Relaxed structures: amorphous SiO2/HfO2 with an oxide layer of 50% Al and 50% Ce

Each slab has the added oxide between SiO2 below and HfO2 above. Learned potentials melted, quenched and relaxed it. DFT then relaxed only its middle, for up to 12 steps.

A slab (Al4Ce4Hf24O110Si24), relaxed in r2SCAN:
166
Lattice="10.5 0 0 0 10.5 0 0 0 29" pbc="T T F"
O 0.84 8.941 5.191
O 9.098 7.178 5.433
O 5.346 7.885 5.51
O 3.725 9.862 5.454
O 6.382 10.398 5.645
O 8.989 4.465 5.695
O 1.665 0.791 5.758
O 8.192 1.866 5.85
O 2.261 3.598 5.922
O 4.191 5.452 5.886
O 6.791 5.821 5.911
Si 2.143 9.735 5.895
Si 9.937 8.491 5.97
Si 5.168 9.394 6.078
O 8.937 9.77 6.059
Si 8.383 5.905 6.18
Si 5.375 6.476 6.308
Si 7.77 0.373 6.358
Si 1.586 2.216 6.52
Si 9.028 3.075 6.547
O 0.037 2.566 6.726
Si 2.922 4.879 6.714
O 1.899 6.135 6.953
O 2.336 8.826 7.256
O 10.449 7.977 7.424
Si 1.474 7.513 7.733
O 5.347 9.317 7.706
O 8.534 5.994 7.805
O 2.355 1.893 7.906
O 5.153 6.781 7.905
O 7.542 0.557 7.954
O 8.458 3.424 8.045
O 3.437 4.273 8.145
Si 5.214 8.133 8.821
Si 8.52 4.809 8.915
Si 2.932 2.97 8.96
O 1.813 7.243 9.273
Si 7.876 0.715 9.544
O 6.59 7.816 9.556
O 9.474 0.465 9.825
O 4.111 2.266 9.817
O 3.955 8.575 9.757
O 9.836 5.035 9.906
O 1.735 3.294 9.994
O 7.301 4.71 9.992
O 1.172 9.533 10.068
O 7.373 2.113 10.181
Si 2.388 8.44 10.216
O 9.081 8.411 10.31
O 7.111 10.127 10.471
Si 10.123 9.662 10.585
Si 7.48 8.55 10.672
Si 7.092 3.462 11.004
Si 4.382 2.408 11.4
Si 0.001 5.231 11.393
O 1.507 5.86 11.45
Si 1.564 2.901 11.563
O 5.569 3.526 11.589
O 2.497 8.154 11.804
O 1.206 1.399 11.882
O 4.791 1.073 12.142
O 0.33 3.794 12.102
O 6.94 7.957 12.054
O 3.108 3.15 12.169
O 10.072 9.737 12.215
O 8.032 3.553 12.333
O 9.541 6.085 12.391
Si 2.459 6.664 12.497
O 3.983 6.188 12.722
Al 0.206 0.668 13.065
Al 5.413 0.842 13.743
O 9.276 1.475 13.67
Si 8.177 2.635 13.747
Ce 5.541 7.694 13.658
O 6.408 5.674 13.93
O 1.699 6.849 13.915
O 6.667 2.065 14.025
Hf 8.44 5.689 14
O 6.173 9.81 14.04
O 1.262 10.214 14.113
Ce 4.766 4.143 14.224
Ce 10.465 8.231 14.244
O 8.266 7.805 14.378
O 8.55 3.828 14.781
O 4.073 0.977 14.871
O 3.687 8.455 14.976
O 3.341 5.157 15.133
O 9.96 6.116 15.27
Hf 2.736 10.189 15.476
O 0.868 3.477 15.802
Ce 7.506 9.481 15.778
Hf 2.737 6.839 15.982
O 6.108 7.815 15.953
O 1.26 8.348 16.019
O 9.589 9.584 15.966
O 5.623 3.907 16.052
O 1.146 0.853 16.496
Hf 10.315 4.862 16.805
Si 1.179 2.405 16.969
O 8.347 5.163 17.348
O 1.48 5.943 17.328
O 4.099 6.663 17.445
Hf 0.479 9.588 17.521
O 2.638 2.615 17.623
O 2.692 9.607 17.587
O 7.608 2.392 17.735
Hf 6.588 4.075 17.729
Al 5.806 7.651 17.718
O 7.066 9.093 17.862
O 10.478 2.895 18.02
O 6.339 6.1 18.498
O 9.921 8.252 18.548
O 9.816 0.383 18.632
O 4.773 0.865 18.903
O 4.973 4.015 19.046
O 10.304 5.408 19.024
Hf 8.869 2.218 19.182
Al 1.434 5.957 19.159
Hf 3.626 2.432 19.283
Hf 8.449 5.984 19.281
O 4.934 8.12 19.254
Hf 8.451 9.465 19.34
Hf 3.726 9.77 19.3
Hf 4.289 6.023 19.404
O 2.53 4.621 19.725
O 2.372 7.357 19.74
O 7.795 4.13 19.78
O 2.393 0.773 19.888
O 7.65 0.751 19.897
O 7.697 7.707 19.954
O 3.638 2.486 21.469
O 8.887 2.497 21.461
O 3.64 5.992 21.468
O 8.89 5.983 21.46
O 3.636 9.488 21.468
O 8.884 9.485 21.46
O 1.112 2.49 21.655
O 6.36 2.49 21.655
O 1.115 5.991 21.66
O 6.363 5.989 21.653
O 1.11 9.49 21.654
O 6.359 9.49 21.656
Hf 7.476 0.74 21.944
Hf 7.483 4.24 21.946
Hf 7.479 7.74 21.943
Hf 2.229 0.74 21.951
Hf 2.232 4.24 21.951
Hf 2.231 7.741 21.953
Hf 10.145 2.489 23.044
Hf 4.9 5.988 23.049
Hf 10.144 5.987 23.047
Hf 10.143 9.488 23.044
Hf 4.898 2.488 23.051
Hf 4.894 9.488 23.052
O 3.603 0.738 23.423
O 8.853 0.741 23.409
O 3.609 4.241 23.421
O 8.856 4.242 23.422
O 3.606 7.741 23.424
O 8.854 7.737 23.413
O 0.793 0.739 23.473
O 6.046 0.739 23.476
O 0.797 4.238 23.475
O 6.05 4.239 23.474
O 0.795 7.741 23.476
O 6.048 7.738 23.472

A slab (Al4Ce4Hf24O110Si24), relaxed in r2SCAN:
166
Lattice="10.5 0 0 0 10.5 0 0 0 29" pbc="T T F"
O 9.739 0.756 5.244
O 1.187 9.284 5.373
O 9.006 8.667 5.572
O 8.738 3.546 5.67
O 8.251 6.157 5.655
Si 10.173 9.781 5.83
O 2.245 6.961 6.03
O 3.973 8.956 5.973
O 6.047 0.08 6.089
Si 9.345 2.083 6.154
O 5.645 2.652 6.18
O 3.972 4.904 6.18
O 6.487 8.022 6.242
Si 2.411 8.58 6.245
Si 8.047 7.609 6.369
Si 8.325 4.835 6.592
Si 5.438 9.182 6.648
O 3.032 2.526 6.698
O 0.265 2.458 6.82
Si 4.377 3.445 6.812
Si 6.451 1.424 6.892
O 8.058 1.578 7.015
Si 2.793 5.747 6.959
O 1.712 4.614 7.431
O 6.914 4.845 7.439
Si 1.647 2.975 7.453
O 10.213 9.863 7.451
O 9.506 5.06 7.705
O 2.159 9.079 7.781
O 8.411 7.379 7.978
O 3.34 6.514 8.271
O 5.422 9.258 8.291
O 5.941 1.275 8.425
O 4.755 3.789 8.372
O 0.404 7.352 8.374
Si 0.667 8.96 8.395
Si 9.608 6.411 8.603
Si 6.05 4.673 8.82
O 1.731 2.239 8.882
O 5.612 6.172 9.188
Si 5.658 10.466 9.363
Si 4.131 6.605 9.679
O 7.063 4.352 10.031
O 0.728 9.36 9.976
O 9.257 5.969 10.113
O 6.837 9.716 10.212
O 4.399 0.349 10.343
Si 1.208 2.746 10.357
O 1.025 4.395 10.424
O 4.575 7.93 10.486
Al 6.303 8.102 10.634
O 3.402 5.557 10.663
O 10.389 1.85 10.776
Si 7.936 5.446 10.935
O 1.362 7.049 11.237
Si 1.908 5.482 11.294
O 7.215 6.843 11.318
O 2.36 2.439 11.418
Si 1.344 8.663 11.357
O 2.787 9.303 11.741
Si 4.033 10.35 11.859
Hf 9.931 0.543 12.187
O 8.249 4.49 12.219
O 6.495 2.345 12.334
O 0.28 9.237 12.456
O 5.569 10.124 12.458
O 1.99 4.992 12.826
O 8.11 0.415 12.918
Si 6.543 0.848 13.016
Si 7.002 3.768 13.027
O 3.503 0.813 13.09
Al 2.245 2.059 13.06
O 5.84 4.87 13.125
O 0.622 1.405 13.465
O 5.121 7.472 14.357
O 5.956 1.091 14.534
Al 5.702 5.853 14.539
O 7.458 3.428 14.554
O 2.746 2.616 14.666
O 2.536 7.311 14.758
Ce 2.328 4.981 14.917
O 0.368 3.874 15.017
O 9.536 7.025 15.019
Hf 3.861 0.924 15.317
O 3.716 9.507 15.282
Si 3.956 7.917 15.359
Ce 0.588 8.363 15.459
O 4.474 5.064 15.587
O 10.075 10.178 15.69
Ce 0.3 2.023 15.764
O 6.806 6.001 15.923
O 8.611 1.498 16.119
Hf 6.841 2.282 16.055
O 1.101 6.08 16.485
O 2.174 0.863 16.596
Ce 8.891 6.04 16.72
O 5.091 1.385 16.814
O 4.177 7.423 16.944
O 6.619 3.783 17.433
O 9.496 8.269 17.363
Hf 8.773 10.296 17.389
Hf 5.417 5.596 17.517
O 1.417 9.121 17.518
O 0.418 3.578 17.647
O 6.839 9.378 17.641
O 3.491 4.525 17.923
Si 2.212 0.026 18.125
O 3.813 10.034 18.099
O 7.306 1.207 18.203
Al 5.573 0.243 18.311
O 10.197 0.848 18.318
Hf 1.504 5.333 18.276
O 7.431 6.349 18.316
O 10.24 6.246 18.798
O 2.186 1.508 18.984
Hf 0.251 8.174 19.1
Hf 3.719 8.208 19.072
O 5.23 6.923 19.165
O 2.124 6.997 19.222
Hf 7.043 8.098 19.215
Hf 0.19 2.519 19.291
Hf 6.96 2.883 19.27
Hf 3.679 2.974 19.293
O 5.186 1.653 19.401
O 8.884 3.473 19.622
O 8.883 9.152 19.645
O 5.399 4.181 19.725
O 1.901 9.559 19.723
O 1.801 3.936 19.814
O 5.491 9.424 19.753
O 0.125 2.906 21.373
O 3.65 2.907 21.376
O 7.138 2.904 21.379
O 0.14 8.156 21.372
O 3.66 8.158 21.369
O 7.15 8.155 21.374
O 0.141 0.184 21.564
O 3.645 0.185 21.562
O 7.144 0.185 21.571
O 0.142 5.432 21.571
O 3.648 5.433 21.572
O 7.144 5.435 21.577
Hf 1.894 9.575 21.849
Hf 1.893 4.326 21.856
Hf 5.396 4.32 21.865
Hf 8.89 4.319 21.862
Hf 5.396 9.571 21.853
Hf 8.892 9.57 21.855
Hf 0.137 1.657 22.956
Hf 3.642 1.656 22.957
Hf 7.14 1.657 22.964
Hf 0.146 6.909 22.957
Hf 3.651 6.911 22.957
Hf 7.148 6.911 22.964
O 1.884 2.956 23.323
O 5.389 2.954 23.342
O 8.883 2.954 23.34
O 1.901 8.209 23.32
O 5.401 8.207 23.332
O 8.896 8.206 23.334
O 1.891 0.516 23.374
O 5.387 0.511 23.38
O 8.892 0.511 23.382
O 1.897 5.769 23.38
O 5.395 5.765 23.389
O 8.899 5.764 23.386

A slab (Al4Ce4Hf24O110Si24), relaxed in r2SCAN:
166
Lattice="10.5 0 0 0 10.5 0 0 0 29" pbc="T T F"
O 0.157 7.94 5.329
O 8.508 2.124 5.361
O 2.84 7.321 5.411
O 8 7.351 5.372
O 0.565 1.267 5.516
O 2.162 9.77 5.525
O 5.884 2.443 5.601
O 5.411 6.386 5.576
O 3.276 1.653 5.732
O 7.429 4.682 5.729
O 9.048 9.944 5.727
Si 1.643 8.293 5.908
Si 9.534 1 5.994
Si 7.337 3.072 6.035
Si 6.974 6.236 6.048
Si 9.2 8.319 5.978
Si 1.981 0.748 6.141
Si 3.934 6.487 6.27
O 3.195 5.057 6.495
Si 4.66 1.943 6.55
O 4.979 0.571 7.366
O 1.437 8.235 7.505
O 9.583 1.3 7.598
O 7.467 2.858 7.643
O 4.41 3.12 7.64
O 7.012 6.582 7.649
O 9.196 7.953 7.581
O 4.149 7.168 7.712
O 1.915 0.639 7.786
Si 3.121 4.091 7.783
O 1.792 3.168 7.915
O 7.395 0.229 8.213
Si 8.22 1.629 8.401
O 5.755 8.946 8.491
Si 5.835 0.018 8.619
Si 8.152 7.243 8.609
Si 1.863 1.843 8.878
Si 4.508 8.085 8.956
Si 1.851 8.446 9.041
O 3.098 4.837 9.248
O 3.307 9.142 9.188
O 9.083 6.078 9.252
O 3.183 1.901 9.814
O 0.752 9.303 9.815
O 0.635 1.747 9.935
O 2.066 7.079 9.885
O 7.49 7.869 9.931
O 5.519 0.716 10.011
O 8.511 1.886 9.971
O 4.916 7.314 10.297
O 0.565 5.122 10.408
Si 2.133 5.535 10.354
Si 9.78 6.074 10.702
Si 4.391 1.548 10.828
O 6.527 5.411 10.786
Si 6.417 7.03 10.834
Si 9.851 1.494 10.888
O 10.002 7.598 11.347
Si 0.25 9.086 11.346
O 9.849 10.465 11.497
O 5.157 2.805 11.557
O 2.563 5.26 11.9
O 8.899 5.43 11.881
O 9.627 2.593 12.037
Ce 7.162 3.842 12.003
O 3.9 0.668 12.09
O 6.696 7.608 12.313
O 1.373 8.89 12.472
O 4.199 7.552 13.131
Si 2.125 4.586 13.341
O 2.687 3.085 13.465
Si 5.713 7.258 13.573
O 6.737 1.945 13.72
Al 9.779 3.222 13.657
O 0.503 4.514 13.674
Ce 4.367 1.819 13.806
O 8.231 4.153 13.904
O 6.081 5.657 13.865
Hf 2.549 8.23 13.963
Ce 9.282 6.52 14.081
O 2.77 5.581 14.451
O 2.913 10.043 14.648
O 9.367 1.875 14.659
O 6.166 8.189 14.796
O 9.138 8.388 14.892
Si 7.798 1.63 14.961
O 0.98 7.369 14.997
O 4.701 3.848 15.569
Hf 6.676 4.697 15.613
O 7.585 0.226 15.701
O 8.345 5.861 15.777
O 4.59 1.218 15.876
O 3.687 7.848 15.965
O 7.312 2.737 16.105
Al 8.312 9.25 16.151
Hf 3.531 5.654 16.264
Al 5.671 7.914 16.454
Hf 3.581 10.024 16.521
O 5.502 6.148 16.617
Ce 0.653 7.797 17.088
O 7.354 8.109 17.12
Hf 4.433 2.605 17.358
O 3.024 4.044 17.513
O 5.268 9.379 17.459
O 9.508 9.406 17.536
O 1.999 6.235 17.649
O 2.038 9.357 17.636
O 6.059 3.992 17.793
O 9.207 3.722 17.864
O 3.171 1.066 17.961
Hf 7.605 2.616 18.193
O 9.725 6.813 18.495
O 5.709 1.543 18.562
Al 8.14 7.657 18.601
O 7.997 0.886 19.063
O 4.168 6.288 19.242
Hf 5.974 10.21 19.245
O 0.64 1.092 19.341
Hf 2.586 4.997 19.288
Hf 9.349 4.976 19.322
O 7.453 6.224 19.294
Hf 5.757 5.191 19.429
Hf 2.258 10.413 19.388
Hf 9.668 10.358 19.379
O 4.165 3.753 19.842
O 0.711 4.318 19.812
O 7.692 8.949 19.763
O 7.637 3.753 19.898
O 0.708 9.018 19.859
O 4.176 9.549 19.873
O 2.431 5.038 21.495
O 5.928 5.045 21.493
O 9.43 5.039 21.491
O 2.432 10.287 21.494
O 5.929 10.294 21.491
O 9.427 10.29 21.492
O 2.429 2.509 21.687
O 5.929 2.517 21.685
O 9.43 2.512 21.687
O 2.429 7.759 21.689
O 5.929 7.767 21.692
O 9.43 7.762 21.682
Hf 0.68 3.626 21.977
Hf 4.178 3.63 21.976
Hf 7.68 3.631 21.974
Hf 0.68 8.876 21.974
Hf 4.178 8.879 21.979
Hf 7.68 8.881 21.975
Hf 2.429 1.04 23.079
Hf 5.929 1.044 23.075
Hf 9.428 1.041 23.077
Hf 2.429 6.29 23.08
Hf 5.928 6.293 23.08
Hf 9.429 6.292 23.074
O 0.679 4.996 23.448
O 7.679 4.998 23.448
O 0.677 10.246 23.445
O 7.679 10.248 23.45
O 0.679 2.188 23.506
O 4.178 2.189 23.503
O 7.678 2.191 23.5
O 4.18 4.998 23.451
O 0.676 7.439 23.503
O 4.177 7.439 23.507
O 7.682 7.441 23.502
O 4.18 10.248 23.452

A slab (Al4Ce4Hf24O110Si24), relaxed in r2SCAN:
166
Lattice="10.5 0 0 0 10.5 0 0 0 29" pbc="T T F"
O 2.934 7.616 5.075
O 2.021 5.082 5.229
O 2.283 10.496 5.444
O 10.009 3.853 5.594
O 4.697 5.555 5.633
O 1.854 2.555 5.849
O 7.084 4.106 5.85
Si 3.159 6.142 5.759
Si 1.091 3.98 6.027
Si 2.674 8.983 5.957
O 6.705 0.15 6.208
Si 2.622 1.268 6.427
O 4.266 1.364 6.415
Si 8.585 3.684 6.441
O 9.384 10.019 6.404
Si 6.032 5.204 6.524
O 4.204 9.258 6.535
Si 5.177 0.056 6.814
O 8.49 2.088 6.784
O 6.965 6.523 6.777
O 1.292 8.655 6.789
Si 8.154 0.487 6.935
O 9.471 7.399 7.007
Si 10.236 8.835 7.2
O 2.877 6.383 7.346
O 1.141 4.42 7.594
O 8.774 4.814 7.621
Si 8.352 6.4 7.64
O 2.164 1.002 7.987
O 5.543 4.683 7.997
Si 2.068 5.465 8.41
O 5.476 10.496 8.377
O 8.065 0.122 8.513
O 10.206 9.215 8.781
O 8.074 6.636 9.208
Si 6.722 0.459 9.332
O 3.231 4.785 9.277
Si 4.814 5.091 9.373
Si 2.747 0.996 9.505
O 6.5 2.073 9.484
O 3.853 2.16 9.47
O 1.245 6.353 9.543
O 5.175 6.571 9.88
O 3.345 10.075 10.033
Si 5.164 2.538 10.319
Si 10.071 9.202 10.375
O 1.563 1.465 10.497
O 5.35 4.116 10.526
Si 8.343 6.604 10.795
O 6.97 10.413 10.805
Si 1.526 7.199 10.93
O 1.031 8.743 10.855
O 9.802 0.197 10.978
O 9.204 7.971 11.008
O 3.08 7.577 11.129
O 8.807 5.097 11.32
Si 3.636 9.13 11.336
Si 5.46 7.045 11.409
Si 0.322 1.36 11.511
O 5.183 8.635 11.559
O 5.132 1.778 11.704
O 10.2 2.862 11.666
O 7.051 6.917 11.685
Al 6.702 1.146 11.995
Si 8.915 3.712 12.196
O 0.886 6.475 12.249
O 7.801 2.519 12.311
O 4.859 6.102 12.59
O 3.232 9.877 12.67
O 0.87 0.919 12.978
Al 2.564 0.723 13.476
O 6.583 0.464 13.598
Si 0.526 7.115 13.73
O 8.955 4.137 13.825
O 0.975 8.656 13.752
O 3.784 1.773 14.03
O 9.392 6.978 14.049
O 9.054 10.003 13.954
Si 5.019 6.176 14.197
Ce 7.395 9.001 14.517
O 6.615 6.598 14.558
Al 0.256 10.084 14.576
O 4.078 7.386 14.701
Ce 8.367 1.746 14.785
O 1.391 6.423 14.934
O 4.756 4.81 14.976
O 2.003 0.128 15.079
Hf 5.242 1.171 15.081
Hf 8.315 5.603 15.062
O 6.566 2.787 15.269
O 10.22 1.137 15.492
O 1.417 3.249 15.552
O 5.003 9.693 15.697
Ce 2.756 8.576 15.815
O 7.281 0.285 15.978
O 0.259 9.065 16.154
Ce 1.674 4.899 16.581
O 9.542 6.01 16.579
Hf 1.407 1.473 16.674
O 4.572 2.186 16.709
Hf 5.401 4.034 16.735
O 7.776 8.32 16.655
O 7.345 4.742 16.877
O 3.898 5.336 17.414
Hf 9.815 7.933 17.385
O 3.997 8.094 17.509
Hf 5.814 9.022 17.458
O 2.836 0.274 17.558
O 1.112 6.788 17.88
O 2.278 2.965 18.011
O 10.311 3.81 18
O 0.242 0.919 18.134
Hf 8.725 4.925 18.425
Hf 3.931 1.615 18.558
O 5.999 7.3 18.715
O 5.302 3.475 18.779
O 5.453 10.421 18.762
O 8.781 6.883 18.945
Hf 4.076 6.539 19.051
O 0.136 8.71 19.248
Hf 0.936 3.313 19.644
O 2.369 5.259 19.813
Al 7.358 7.565 19.75
Hf 0.586 0.115 19.881
Hf 0.858 6.826 19.901
O 2.204 1.58 19.995
O 7.655 4.476 20.059
O 3.011 7.956 20.056
O 7.613 9.227 20.122
O 10.233 5.098 20.204
O 4.728 1.607 20.417
O 10.092 1.825 20.401
Hf 5.852 3.574 20.706
O 4.876 5.622 20.796
Hf 6.001 10.427 20.917
O 7.028 1.942 21.08
O 7.494 6.875 21.347
O 5.444 8.396 21.566
O 1.917 10.205 21.565
O 1.553 3.561 21.69
O 1.771 6.82 21.705
O 9.928 10.18 21.689
Hf 3.129 1.568 21.827
Hf 8.768 5.248 21.945
O 9.814 7.038 21.943
Hf 8.735 1.426 21.979
O 4.177 3.387 21.98
Hf 3.071 5.181 22.004
Hf 3.36 8.605 22.014
O 9.423 3.344 22.184
O 4.356 0.029 22.252
Hf 8.43 8.548 22.35
O 7.427 10.341 22.348
O 6.859 4.761 22.724
Hf 5.985 6.625 22.803
O 3.99 6.772 23.065
Hf 0.736 10.278 23.278
Hf 0.56 3.393 23.384
Hf 0.674 6.931 23.404
O 1.948 1.61 23.49
O 2.029 8.656 23.644
O 9.944 1.428 23.672
O 1.94 5.036 23.713
O 9.964 5.219 23.725
O 7.26 7.752 23.755
O 10.002 8.688 23.828

A slab (Al4Ce4Hf24O110Si24), relaxed in r2SCAN:
166
Lattice="10.5 0 0 0 10.5 0 0 0 29" pbc="T T F"
O 0.076 7.246 5.262
O 2.615 6.814 5.438
O 3.907 4.44 5.842
O 7.717 6.801 5.791
O 5.443 2.107 5.928
O 1.752 9.341 5.904
O 6.523 4.466 5.979
Si 1.427 7.761 6.013
O 3.986 0.092 6.088
O 5.176 6.732 6.08
Si 9.23 7.217 6.191
Si 3.738 6.014 6.27
O 6.92 10.473 6.274
Si 5.208 3.607 6.405
O 9.103 8.836 6.377
Si 6.545 5.991 6.547
Si 5.449 0.635 6.608
Si 2.524 10.424 6.835
Si 8.323 10.082 7.045
O 1.488 1.186 7.061
O 9.348 0.839 7.247
O 9.539 5.99 7.235
O 10.342 3.313 7.275
O 1.266 7.563 7.63
Si 0.108 1.765 7.756
O 3.376 6.123 7.855
O 5.057 3.62 8.022
Si 10.142 4.735 8.056
O 5.37 0.556 8.227
O 6.45 5.825 8.198
O 2.964 9.984 8.354
O 7.96 9.428 8.471
Si 2.001 6.512 8.626
O 1.083 5.178 8.666
Si 5.653 4.68 9.085
Si 4.172 0.146 9.233
O 9.098 4.692 9.3
O 0.147 1.816 9.375
O 3.67 1.589 9.774
O 7.973 7.164 9.917
Si 8.194 8.803 9.987
O 4.428 4.871 10.078
O 2.326 6.766 10.185
O 6.813 4.516 10.302
Si 8.215 5.595 10.319
O 4.206 9.629 10.468
O 8.56 1.026 10.709
O 9.701 8.95 10.694
Si 9.994 1.724 10.877
O 7.057 9.568 10.881
O 2.117 3.281 10.983
O 6.225 1.855 11.063
Si 3.219 2.133 11.204
Si 7.184 0.62 11.465
Ce 2.995 5.166 11.553
O 0.371 0.628 11.693
Al 5.975 3.488 11.726
O 1.782 9.01 11.75
O 9.817 3.031 11.762
O 8.716 5.551 11.819
Si 3.241 9.725 11.77
Si 0.211 9.534 11.852
O 2.996 0.806 12.159
O 4.269 2.957 12.167
O 5.261 5.137 12.625
Al 9.011 4.14 12.787
O 4.257 9.048 12.83
O 7.08 0.447 13.077
O 7.192 3.711 13.156
O 10.165 9.177 13.344
O 2.227 4.197 13.495
Si 6.091 4.744 13.957
O 10.148 4.634 14.095
Si 4.771 9.502 14.276
O 8.81 1.71 14.532
Ce 3.319 2.364 14.527
Si 1.198 4.921 14.52
O 4.664 0.597 14.571
O 1.744 6.423 14.645
O 6.933 5.835 14.74
O 1.582 1.503 14.817
Si 10.06 8.828 14.929
Hf 7.242 0.585 15.043
O 5.101 3.971 15.038
O 6.199 9.205 15.019
O 9.504 7.329 15.129
O 3.85 8.559 15.217
Al 2.352 7.738 15.557
O 1.077 8.959 15.612
O 8.954 9.788 15.731
Ce 10.234 2.254 15.789
O 1.457 4.061 15.895
Hf 8.43 5.965 16.031
O 8.82 3.874 16.248
O 6.498 2.041 16.312
O 3.547 2.508 17.074
Hf 5.46 3.537 17.109
O 7.399 7.47 17.233
Ce 5.164 8.912 17.206
O 2.901 7.632 17.265
O 0.22 0.457 17.538
O 6.972 10.275 17.514
O 7.028 4.845 17.639
O 3.759 5.042 17.618
O 9.838 5.702 17.556
O 3.441 10.277 17.591
Hf 2.114 3.857 17.842
O 10.41 8.248 17.793
Hf 8.625 9.06 17.905
O 0.114 3.208 18.011
Hf 1.629 9.266 17.983
Al 8.948 4.051 18.094
O 8.501 2.415 18.834
O 5.223 7.619 18.84
O 5.403 2.411 18.869
Hf 3.662 1.206 19.024
Hf 6.982 1.124 19.113
Hf 6.946 6.311 19.102
Hf 3.47 6.458 19.064
Hf 0.065 1.507 19.174
Hf 10.421 6.709 19.18
O 2.045 2.417 19.274
O 1.724 5.203 19.393
O 8.583 7.685 19.443
O 1.762 7.768 19.428
O 8.766 10.419 19.512
O 8.727 5.068 19.625
O 5.248 10.429 19.582
O 1.714 10.474 19.603
O 5.241 5.28 19.672
O 3.489 1.066 21.239
O 6.995 1.062 21.237
O 10.498 1.066 21.239
O 0.001 6.314 21.22
O 3.484 6.314 21.222
O 6.995 6.308 21.218
O 3.496 3.785 21.432
O 6.996 3.779 21.423
O 10.496 3.784 21.432
O -0.001 9.038 21.422
O 3.494 9.039 21.422
O 6.996 9.034 21.416
Hf 1.746 4.902 21.711
Hf 5.247 4.896 21.706
Hf 8.746 4.895 21.706
Hf 1.746 10.157 21.72
Hf 5.247 10.152 21.715
Hf 8.748 10.151 21.715
Hf 3.496 2.315 22.826
Hf 6.996 2.312 22.823
Hf 10.496 2.314 22.827
Hf 3.494 7.563 22.808
Hf 6.997 7.56 22.802
Hf 10.498 7.561 22.807
O 1.745 1.019 23.202
O 5.246 1.016 23.192
O 8.746 1.014 23.195
O 1.746 3.464 23.245
O 5.249 3.461 23.245
O 8.743 3.46 23.244
O 1.745 6.269 23.186
O 5.244 6.267 23.173
O 8.747 6.264 23.174
O 1.746 8.711 23.239
O 5.248 8.707 23.234
O 8.745 8.705 23.232
